Relaxed surfaces of SbHfLu7W11O48 (P1)

Miller indices refer to the conventional cell with roughly a = 10.0 Å, b = 13.7 Å, c = 9.9 Å, alpha = 90.0°, beta = 90.0°, gamma = 89.9°. A slab's termination, or an adsorbate's site, needn't be the most stable one. Unless it was free, the lattice is the bulk crystal's, which may come from another functional.

A (010) slab (1 Hf, 7 Lu, 48 O, 1 Sb and 11 W atoms), relaxed in r2SCAN with the first 28 atoms held:
68
Lattice="9.8801 0 0 0.0227 9.9675 0 0 0 28.6646" pbc="T T F"
O 3.743 1.197 11.805
O 6.237 6.161 11.764
O 5.727 3.335 12.049
O 4.1 8.128 12.067
Hf 7.387 4.525 12.495
Lu 2.405 9.58 12.532
O 9.032 5.782 12.732
W 0.926 6.064 12.839
O 0.774 0.93 12.869
Sb 8.809 1.126 12.87
O 8.409 2.96 13.141
O 1.245 7.775 13.134
O 1.627 5.09 14.139
O 8.003 0.11 14.187
O 6.709 5.059 14.375
O 3.231 9.913 14.519
O 3.47 2.719 15.398
O 6.22 7.723 15.486
W 5.956 5.995 15.721
W 3.817 1.018 15.791
O 4.217 5.684 15.76
O 5.566 0.798 15.968
Lu 2.391 4.494 16.11
Lu 7.399 9.525 16.096
O 9.024 8.07 16.518
O 0.688 3.208 16.602
O 1.289 6.189 16.938
O 8.632 1.1 17.009
O 1.842 9.665 7.716
O 7.981 4.721 7.751
O 8.315 2.017 8.556
O 1.461 6.945 8.555
O 9.155 8.977 8.815
W 8.717 3.724 8.928
O 0.624 3.993 8.891
W 1.061 8.684 8.882
Lu 7.461 0.207 9.396
Lu 2.331 5.189 9.37
O 5.671 1.549 9.723
O 4.156 6.402 9.766
O 3.597 3.496 10.026
O 6.122 8.51 9.995
O 1.699 9.121 10.498
O 8.05 4.191 10.555
W 4.682 2.397 10.907
W 5.164 7.318 10.903
O 8.063 0.625 11.257
O 1.689 5.573 11.318
O 3.017 0.562 17.31
O 6.665 5.478 17.26
W 9.597 2.339 17.826
W 0.183 7.316 17.752
O 3.224 4.021 18.066
O 6.625 9.035 18.123
O 8.542 3.474 18.701
O 1.111 8.539 18.659
O 9.051 6.402 18.882
O 0.773 1.541 18.999
Lu 2.487 0.157 19.287
Lu 7.252 5.153 19.257
W 3.817 3.62 19.714
W 5.965 8.623 19.732
O 4.168 8.888 19.749
O 5.596 3.948 19.805
O 3.46 1.889 20.075
O 6.371 6.897 20.089
O 2.992 4.611 20.841
O 6.709 9.631 20.899
